Relaxed structures from a DFT study of In on Al's site at the threading mixed (a+c) dislocation in AlN (P63mc)

They can include metastable forms and reference structures, such as a clean host or a free molecule. Learned potentials proposed many of the starting structures, and made any amorphous part.

The defect in the dipole's cell (Al335InN336, charge -2), relaxed in r2SCAN:
672
Lattice="18.421 -18.8895 1.8583 18.7425 18.8895 -2.6399 0 0 9.9566" pbc="T T T"
N 21.323 8.983 -1.516
N 16.743 11.736 -1.451
N 22.911 11.653 -1.526
Al 27.495 7.227 -1.39
N 19.855 11.697 -1.401
Al 25.946 9.848 -1.252
Al 13.512 9.952 -1.181
N 18.545 14.422 -1.183
N 21.6 14.375 -1.247
N 15.463 14.474 -1.192
Al 24.44 7.204 -1.071
Al 26.073 4.572 -1.041
Al 15.114 7.213 -1.008
Al 22.882 9.87 -0.985
Al 24.474 12.517 -0.998
Al 18.261 7.22 -0.883
Al 21.37 7.203 -0.906
Al 16.664 9.927 -0.933
Al 19.793 9.898 -0.877
Al 15.183 12.661 -0.882
N 20.423 17.103 -0.932
N 17.343 17.168 -0.896
Al 27.882 2.014 -0.785
Al 16.832 4.523 -0.804
Al 19.955 4.523 -0.775
Al 23.035 4.52 -0.847
Al 18.318 12.607 -0.758
Al 21.421 12.57 -0.796
Al 31.386 1.285 -0.669
Al 24.835 1.846 -0.697
Al 34.529 1.049 -0.587
Al 18.672 1.825 -0.59
Al 21.758 1.821 -0.621
Al 26.672 -0.826 -0.459
Al 17.02 15.34 -0.506
Al 20.112 15.288 -0.529
N 31.888 4.696 -0.255
Al 18.923 18.014 -0.227
Al 9.446 0.455 -0.068
Al 33.421 3.724 -0.059
N 7.095 4.403 -0.016
Al 28.756 -3.509 0.09
Al 6.563 0.776 0.067
Al 3.509 0.867 0.086
Al 13.179 -3.682 0.244
N 8.826 7.069 0.282
Al 5.433 3.533 0.396
N 29 4.625 0.359
N 10.385 9.85 0.396
N 10.378 4.258 0.475
N 27.449 7.24 0.491
Al 30.445 -6.14 0.563
N 30.571 -4.237 0.563
Al 8.623 3.431 0.602
N 11.966 7.099 0.635
N 25.907 9.875 0.633
Al 11.771 -6.379 0.726
N 8.734 -4.674 0.653
Al 7.189 6.196 0.691
N 13.539 9.903 0.737
N 7.185 -7.283 0.811
Al 30.577 3.837 0.771
N 26.059 4.555 0.84
N 24.42 7.208 0.816
Al 29.029 6.381 0.917
N 15.134 7.185 0.906
N 22.86 9.886 0.907
N 24.426 12.557 0.89
Al 10.261 -9.029 0.996
Al 10.284 -3.879 1.021
N 32.692 -1.509 1.015
N 13.677 4.408 0.956
N 23.04 4.511 1.045
Al 10.364 6.12 1.029
N 18.272 7.212 1.021
N 21.368 7.203 0.99
N 16.674 9.929 0.977
N 19.789 9.907 1.023
N 15.169 12.666 1.024
Al 32.277 -3.412 1.066
N 27.917 1.946 1.1
N 16.852 4.497 1.104
N 19.969 4.51 1.125
Al 27.479 8.995 1.061
N 18.303 12.624 1.145
N 21.39 12.597 1.101
Al 8.754 -6.422 1.223
N 5.846 -4.582 1.19
N 31.384 1.431 1.229
N 24.843 1.831 1.199
Al 11.938 8.969 1.165
N 29.563 -0.571 1.309
N 34.513 1.067 1.314
N 12.498 1.612 1.326
N 15.598 1.766 1.308
N 18.688 1.806 1.312
N 21.771 1.808 1.279
Al 25.989 6.339 1.32
Al 13.539 11.748 1.337
N 26.621 -0.823 1.43
Al 27.636 3.738 1.401
Al 13.558 6.262 1.406
Al 24.415 8.98 1.386
N 20.056 15.327 1.367
N 16.957 15.374 1.388
N 7.808 -1.975 1.513
N 20.498 -0.901 1.508
N 23.57 -0.895 1.473
Al 12.156 3.445 1.534
Al 22.93 6.307 1.548
Al 15.082 9.022 1.456
N 4.749 -1.838 1.63
N 11.317 -1.335 1.636
N 14.343 -0.992 1.635
N 17.422 -0.913 1.559
Al 24.613 3.634 1.631
Al 16.715 6.32 1.594
Al 19.838 6.317 1.636
Al 18.222 9.023 1.593
Al 21.336 8.992 1.567
Al 22.92 11.65 1.563
Al 16.693 11.744 1.633
N 22.328 -14.392 1.72
N 19.221 -14.328 1.746
N 19.216 -3.609 1.737
N 22.291 -3.615 1.691
N 25.374 -3.596 1.694
Al 34.292 -0.779 1.69
Al 15.317 3.589 1.711
Al 21.544 3.615 1.742
Al 19.835 11.692 1.678
N 18.879 18.06 1.671
Al 7.401 -3.755 1.75
Al 31.321 -0.537 1.793
N 9.417 0.484 1.795
Al 26.443 0.994 1.836
Al 18.445 3.62 1.768
N 33.395 3.796 1.81
Al 21.566 14.357 1.835
Al 15.246 14.504 1.765
N 16.165 -14.255 1.913
N 20.931 -11.688 1.875
N 24.072 -11.749 1.92
N 22.535 -9.028 1.916
N 20.919 -6.318 1.855
N 24.034 -6.332 1.868
N 16.161 -3.63 1.862
N 28.447 -3.456 1.937
Al 23.354 0.919 1.908
Al 29.535 1.308 1.876
Al 18.47 14.403 1.877
Al 18.857 -17.967 1.982
N 17.838 -11.64 1.987
N 25.674 -9.053 2.019
N 19.423 -8.991 1.957
N 17.833 -6.305 1.958
N 27.18 -6.308 1.999
Al 4.42 -3.647 2.01
N 6.569 0.814 1.957
Al 14.122 0.839 2.007
N 3.525 0.896 1.985
Al 17.187 0.904 1.982
Al 20.268 0.911 1.956
N 16.342 -8.976 2.142
N 13.151 -3.758 2.11
Al 22.075 -1.799 2.146
Al 25.159 -1.772 2.123
Al 28.224 -1.627 2.111
Al 33.028 2.012 2.052
Al 20.379 17.078 2.14
Al 20.738 -15.296 2.232
N 14.776 -6.34 2.193
Al 18.999 -1.798 2.192
Al 11.176 0.524 2.179
Al 17.293 17.131 2.177
Al 17.677 -15.24 2.326
N 14.774 -11.599 2.271
Al 23.871 -4.505 2.34
Al 15.936 -1.82 2.28
Al 9.487 -1.478 2.341
Al 6.356 -1.02 2.297
N 5.453 3.564 2.303
Al 22.471 -12.622 2.426
N 30.402 -6.337 2.438
Al 17.725 -4.504 2.447
Al 20.782 -4.507 2.352
Al 26.964 -4.456 2.41
Al 12.895 -1.969 2.401
Al 3.261 -0.925 2.366
Al 19.376 -12.578 2.464
Al 20.976 -9.905 2.507
Al 24.093 -9.941 2.535
N 13.269 -8.974 2.467
Al 19.394 -7.201 2.517
Al 22.488 -7.219 2.467
Al 25.622 -7.217 2.546
N 8.637 3.433 2.493
N 30.434 3.736 2.543
Al 17.898 -9.878 2.628
N 11.72 -6.346 2.604
N 7.209 6.204 2.6
Al 16.321 -12.53 2.665
N 11.73 -11.599 2.695
Al 27.233 -9.974 2.713
Al 16.341 -7.202 2.699
Al 14.715 -4.552 2.659
Al 8.196 1.594 2.656
Al 5.116 1.738 2.671
Al 2.034 1.8 2.686
Al 28.766 -7.189 2.788
Al 30.319 -4.375 2.753
N 10.155 -3.665 2.791
N 28.964 6.356 2.798
N 8.813 8.878 2.771
Al 14.842 -9.854 2.899
N 10.21 -9 2.877
Al 31.97 4.617 2.854
N 27.431 8.973 2.944
Al 13.299 -7.213 3.026
N 32.178 -3.423 3.035
Al 7.094 4.365 3.048
N 10.416 6.112 2.952
Al 13.302 -12.48 3.075
N 8.698 -6.366 3.102
Al 11.71 -4.561 3.12
N 11.967 8.946 3.086
N 25.933 6.312 3.206
N 13.554 11.781 3.232
Al 11.791 -9.861 3.289
N 27.532 3.676 3.266
N 13.588 6.241 3.317
Al 8.792 7.063 3.347
N 24.378 8.965 3.275
N 12.142 3.447 3.428
N 22.89 6.285 3.442
N 15.101 9.022 3.367
Al 10.269 -7.256 3.47
N 24.546 3.601 3.523
Al 29.113 4.603 3.489
N 16.713 6.305 3.5
N 19.815 6.301 3.536
N 18.223 9.023 3.496
N 21.32 8.985 3.463
Al 10.335 9.848 3.487
N 22.908 11.654 3.453
N 16.712 11.772 3.542
N 7.3 -3.668 3.615
N 34.236 -0.762 3.571
N 15.298 3.564 3.617
N 21.495 3.587 3.642
Al 10.419 4.295 3.561
Al 27.496 7.223 3.589
N 19.847 11.702 3.578
N 31.297 -0.546 3.664
N 26.387 0.965 3.738
N 18.412 3.594 3.672
Al 11.949 7.128 3.697
Al 25.946 9.847 3.726
N 21.596 14.376 3.728
N 15.385 14.599 3.728
Al 8.849 -4.632 3.772
N 23.297 0.887 3.809
N 29.496 1.282 3.758
Al 13.497 9.964 3.814
N 18.536 14.429 3.776
N 18.868 -17.94 3.884
Al 7.229 -7.267 3.909
N 4.351 -3.6 3.9
N 14.095 0.802 3.902
N 17.15 0.869 3.881
N 20.219 0.879 3.857
N 33.014 2.046 3.927
Al 26.071 4.574 3.936
Al 24.439 7.205 3.907
N 22.02 -1.83 4.048
N 25.1 -1.798 4.029
N 28.173 -1.641 3.994
Al 13.653 4.461 4.018
Al 15.111 7.217 3.972
Al 16.65 9.947 4.044
Al 22.881 9.871 3.993
Al 24.473 12.517 3.98
N 20.422 17.108 4.041
N 20.752 -15.271 4.134
N 18.949 -1.832 4.091
Al 32.615 -1.724 4.051
N 11.157 0.552 4.054
Al 23.032 4.523 4.131
Al 18.257 7.227 4.094
Al 21.368 7.206 4.072
Al 19.789 9.902 4.101
Al 15.137 12.741 4.083
N 17.351 17.194 4.084
N 17.677 -15.215 4.219
N 20.729 -4.534 4.25
N 23.801 -4.534 4.244
N 15.891 -1.861 4.175
N 9.431 -1.377 4.241
N 6.3 -0.965 4.199
Al 27.874 2.013 4.184
Al 16.83 4.525 4.174
Al 19.952 4.526 4.203
Al 18.313 12.617 4.221
Al 21.418 12.572 4.182
N 22.477 -12.604 4.328
Al 5.851 -4.603 4.288
N 17.672 -4.535 4.339
N 26.831 -4.512 4.284
N 12.875 -2.025 4.279
N 3.209 -0.877 4.264
Al 31.371 1.244 4.289
Al 24.821 1.856 4.279
N 19.37 -12.561 4.36
N 20.962 -9.902 4.406
N 24.089 -9.946 4.441
N 19.358 -7.213 4.412
N 22.458 -7.234 4.369
Al 29.554 -0.531 4.42
Al 34.475 0.979 4.363
Al 12.5 1.684 4.396
Al 15.582 1.801 4.383
Al 18.668 1.827 4.389
Al 21.749 1.825 4.358
Al 20.114 15.292 4.444
N 17.872 -9.873 4.519
N 25.59 -7.247 4.454
N 14.647 -4.589 4.542
Al 26.595 -0.787 4.527
N 8.146 1.657 4.547
Al 17.047 15.359 4.458
Al 17.378 -17.028 4.613
N 16.303 -12.508 4.55
N 16.293 -7.217 4.587
N 29.817 -4.575 4.561
Al 7.75 -2.047 4.612
Al 17.406 -0.888 4.638
Al 20.477 -0.883 4.588
Al 23.546 -0.875 4.553
N 1.993 1.844 4.585
N 5.077 1.786 4.57
N 28.696 -7.285 4.683
Al 28.341 -3.485 4.716
Al 4.71 -1.869 4.707
Al 11.287 -1.213 4.732
Al 14.33 -0.948 4.711
N 31.881 4.667 4.718
Al 19.249 -14.371 4.83
Al 22.344 -14.423 4.795
N 14.802 -9.859 4.784
Al 19.2 -3.593 4.819
Al 22.259 -3.599 4.773
Al 25.318 -3.575 4.8
Al 18.938 18.024 4.758
N 13.239 -7.24 4.909
Al 20.91 -6.307 4.933
Al 24.011 -6.315 4.937
Al 16.159 -3.605 4.949
Al 9.444 0.455 4.911
Al 33.419 3.694 4.911
Al 16.216 -14.308 5.005
N 13.26 -12.489 4.95
Al 24.066 -11.759 4.99
Al 20.943 -11.703 4.954
Al 19.434 -8.992 5.039
Al 22.531 -9.025 4.991
Al 17.838 -6.295 5.043
N 11.624 -4.64 4.987
Al 6.558 0.777 5.046
N 7.094 4.404 4.964
Al 17.871 -11.66 5.074
Al 25.655 -9.047 5.085
Al 27.133 -6.263 5.059
Al 3.5 0.867 5.064
N 11.744 -9.882 5.17
Al 16.369 -8.978 5.232
Al 13.177 -3.682 5.223
N 10.211 -7.287 5.349
Al 14.796 -6.323 5.289
Al 30.23 -6.28 5.282
N 29.032 4.595 5.349
N 8.826 7.075 5.265
Al 14.829 -11.628 5.368
Al 5.431 3.533 5.375
N 10.376 9.871 5.402
N 10.379 4.261 5.455
N 27.458 7.229 5.468
Al 13.313 -8.991 5.563
N 8.732 -4.674 5.632
Al 8.623 3.433 5.582
N 11.967 7.109 5.614
N 25.911 9.87 5.611
Al 11.771 -6.38 5.704
Al 7.19 6.199 5.673
N 13.528 9.954 5.726
Al 11.792 -11.633 5.795
N 7.184 -7.284 5.79
Al 30.603 3.75 5.774
N 26.061 4.555 5.817
N 24.423 7.206 5.794
N 13.676 4.412 5.935
Al 29.04 6.361 5.89
N 15.129 7.198 5.884
N 16.673 9.936 5.95
N 22.863 9.883 5.885
N 24.431 12.553 5.867
Al 10.261 -9.03 5.975
Al 10.283 -3.881 5.999
N 32.734 -1.456 5.97
N 23.04 4.512 6.023
Al 10.366 6.126 6.008
N 18.271 7.215 5.998
N 21.369 7.202 5.968
Al 27.484 8.987 6.037
N 19.791 9.903 6
N 15.182 12.734 5.993
N 27.913 1.945 6.072
N 16.85 4.501 6.082
N 19.968 4.511 6.103
Al 11.94 8.986 6.142
N 18.319 12.625 6.124
N 21.397 12.594 6.079
Al 8.753 -6.423 6.201
N 5.845 -4.582 6.168
N 31.351 1.518 6.171
N 24.837 1.837 6.178
N 29.556 -0.534 6.3
N 34.504 1.107 6.266
N 12.498 1.614 6.304
N 15.598 1.767 6.286
N 18.687 1.807 6.29
N 21.768 1.809 6.258
Al 25.993 6.337 6.298
Al 13.49 11.853 6.283
N 20.11 15.33 6.342
N 26.592 -0.791 6.418
Al 27.639 3.735 6.371
Al 13.557 6.268 6.385
Al 15.074 9.043 6.429
Al 24.418 8.978 6.364
N 17.116 15.387 6.355
N 17.333 -16.99 6.506
N 7.807 -1.974 6.491
N 17.42 -0.913 6.538
N 20.493 -0.901 6.488
N 23.559 -0.892 6.452
Al 12.156 3.447 6.511
Al 22.931 6.307 6.526
Al 21.338 8.99 6.545
Al 22.926 11.646 6.541
N 28.232 -3.359 6.589
Al 32.58 -3.201 6.619
N 4.748 -1.837 6.607
N 11.317 -1.335 6.614
N 14.342 -0.992 6.613
Al 24.613 3.638 6.611
Al 16.712 6.326 6.572
Al 19.837 6.318 6.613
Al 18.221 9.024 6.569
Al 16.693 11.746 6.593
N 22.324 -14.393 6.698
N 19.212 -14.338 6.724
Al 7.401 -3.755 6.727
N 19.21 -3.61 6.717
N 22.278 -3.615 6.675
N 25.344 -3.589 6.706
Al 34.328 -0.718 6.668
Al 15.317 3.591 6.689
Al 18.444 3.621 6.746
Al 21.543 3.616 6.721
Al 19.844 11.684 6.656
N 18.923 18.073 6.654
N 20.915 -6.319 6.834
N 24.025 -6.331 6.845
In 30.245 -4.028 6.827
N 16.159 -3.631 6.841
Al 31.322 -0.539 6.755
N 9.417 0.486 6.774
Al 26.438 1.013 6.826
N 33.391 3.81 6.788
Al 21.597 14.353 6.815
N 16.158 -14.269 6.889
N 20.928 -11.691 6.853
N 24.072 -11.748 6.9
N 19.421 -8.994 6.936
N 22.533 -9.029 6.895
N 17.83 -6.307 6.937
N 6.569 0.816 6.935
Al 20.266 0.912 6.936
Al 23.351 0.921 6.888
Al 29.529 1.322 6.869
Al 18.558 14.396 6.87
Al 15.501 14.512 6.883
Al 18.839 -17.978 6.96
N 17.835 -11.645 6.965
N 25.675 -9.046 6.997
N 27.166 -6.267 6.979
Al 4.42 -3.647 6.986
Al 14.122 0.84 6.986
N 3.524 0.899 6.962
Al 17.186 0.904 6.961
Al 33.022 2.031 7.041
N 16.34 -8.98 7.121
N 13.151 -3.758 7.088
Al 22.071 -1.799 7.129
Al 25.152 -1.763 7.111
Al 28.208 -1.602 7.054
Al 20.407 17.077 7.122
Al 20.732 -15.3 7.21
N 14.775 -6.342 7.172
N 30.342 -6.281 7.233
Al 18.997 -1.798 7.172
Al 11.176 0.525 7.157
Al 17.343 17.146 7.153
Al 17.665 -15.26 7.298
N 14.771 -11.609 7.252
Al 20.777 -4.509 7.333
Al 23.862 -4.508 7.329
Al 15.935 -1.821 7.258
Al 9.487 -1.478 7.319
Al 6.357 -1.019 7.275
Al 3.264 -0.923 7.343
N 5.455 3.569 7.282
Al 19.372 -12.584 7.442
Al 22.47 -12.622 7.404
N 13.269 -8.978 7.446
Al 22.486 -7.22 7.445
Al 17.722 -4.506 7.426
Al 26.994 -4.417 7.41
Al 12.895 -1.969 7.379
Al 20.975 -9.908 7.485
Al 24.095 -9.937 7.513
Al 19.393 -7.203 7.496
Al 25.625 -7.204 7.515
N 8.637 3.436 7.472
Al 16.318 -12.541 7.643
Al 17.897 -9.882 7.606
N 11.721 -6.348 7.582
Al 14.714 -4.553 7.638
Al 8.196 1.597 7.635
Al 5.117 1.741 7.65
N 30.436 3.745 7.556
N 7.216 6.217 7.581
N 11.733 -11.608 7.672
Al 27.23 -9.964 7.703
Al 16.34 -7.205 7.677
Al 2.036 1.804 7.664
Al 28.786 -7.13 7.755
N 10.158 -3.666 7.768
Al 31.969 4.635 7.835
N 28.961 6.362 7.772
Al 14.841 -9.861 7.877
N 10.213 -9.005 7.855
N 10.419 6.12 7.929
N 27.431 8.975 7.921
Al 13.299 -12.505 8.048
Al 13.299 -7.216 8.004
Al 7.097 4.373 8.027
N 8.701 -6.369 8.079
Al 11.712 -4.562 8.098
N 11.983 8.954 8.058
N 27.529 3.67 8.239
N 25.934 6.31 8.185
N 13.598 11.782 8.219
Al 11.793 -9.869 8.267
N 13.589 6.243 8.296
Al 8.804 7.084 8.324
N 15.113 9.015 8.339
N 24.38 8.964 8.253
Al 10.271 -7.26 8.448
N 32.724 -3.128 8.418
N 12.142 3.449 8.405
N 22.892 6.283 8.421
Al 10.386 9.913 8.447
N 24.55 3.595 8.504
Al 10.418 4.299 8.537
Al 29.098 4.615 8.457
N 16.716 6.302 8.477
N 19.819 6.297 8.514
N 18.233 9.011 8.473
N 7.308 -3.67 8.591
N 34.367 -0.626 8.553
N 31.369 -0.469 8.612
N 15.299 3.564 8.596
N 21.499 3.584 8.62
Al 8.854 -4.634 8.749
N 26.411 0.951 8.728
N 18.414 3.592 8.65
Al 11.95 7.134 8.674
N 20.226 0.877 8.836
N 23.309 0.882 8.789
N 29.508 1.293 8.755
N 18.865 -17.931 8.863
Al 7.234 -7.271 8.886
N 4.371 -3.6 8.876
N 14.097 0.802 8.881
N 17.153 0.868 8.86
N 33.034 2.083 8.927
N 22.044 -1.831 9.03
N 25.15 -1.801 9.013
N 28.283 -1.713 8.97
N 11.159 0.552 9.031
Al 13.653 4.461 8.996
N 20.753 -15.267 9.112
N 18.96 -1.832 9.07
Al 32.791 -1.486 9.103
N 17.677 -15.205 9.191
N 20.758 -4.531 9.231
N 23.886 -4.529 9.231
N 15.896 -1.861 9.154
N 9.435 -1.378 9.219
N 6.308 -0.965 9.176
N 3.227 -0.875 9.242
N 19.373 -12.557 9.337
N 22.481 -12.599 9.306
N 22.478 -7.225 9.348
Al 5.864 -4.606 9.266
N 17.682 -4.533 9.318
N 27.137 -4.452 9.34
N 12.878 -2.025 9.257
N 20.968 -9.898 9.384
N 24.102 -9.933 9.42
N 19.367 -7.21 9.391
N 25.64 -7.218 9.431
Al 29.616 -0.534 9.379
Al 12.501 1.685 9.374
Al 15.585 1.8 9.361
N 16.305 -12.503 9.528
N 17.875 -9.87 9.497
N 14.652 -4.588 9.521
Al 23.578 -0.882 9.532
N 8.149 1.658 9.525
N 5.084 1.787 9.548
Al 17.377 -17.013 9.587
N 27.261 -9.969 9.616
N 16.297 -7.214 9.565
Al 7.756 -2.049 9.59
Al 17.412 -0.889 9.616
Al 20.491 -0.886 9.566
N 2.007 1.85 9.563
N 28.855 -7.134 9.69
Al 22.305 -3.601 9.748
Al 4.722 -1.87 9.686
Al 11.29 -1.213 9.71
Al 14.333 -0.948 9.689
Al 19.25 -14.367 9.807
Al 22.346 -14.419 9.773
N 14.804 -9.855 9.762
Al 19.216 -3.593 9.796
Al 25.45 -3.573 9.763
N 13.259 -12.48 9.925
Al 20.946 -11.699 9.932
N 13.241 -7.239 9.888
Al 20.922 -6.305 9.912
Al 24.04 -6.312 9.92
Al 16.165 -3.604 9.926
Al 16.216 -14.302 9.984
Al 24.071 -11.751 9.969
Al 19.438 -8.989 10.017
Al 22.538 -9.02 9.969
Al 17.843 -6.293 10.021
N 11.625 -4.639 9.965
Al 17.873 -11.657 10.052
N 11.744 -9.879 10.148
Al 25.669 -9.031 10.067
Al 27.205 -6.26 10.053
Al 16.371 -8.976 10.209
Al 14.83 -11.623 10.343
N 10.212 -7.286 10.327
Al 14.798 -6.322 10.266
Al 13.313 -8.989 10.54
Al 11.79 -11.63 10.772
N 17.368 -16.951 11.486
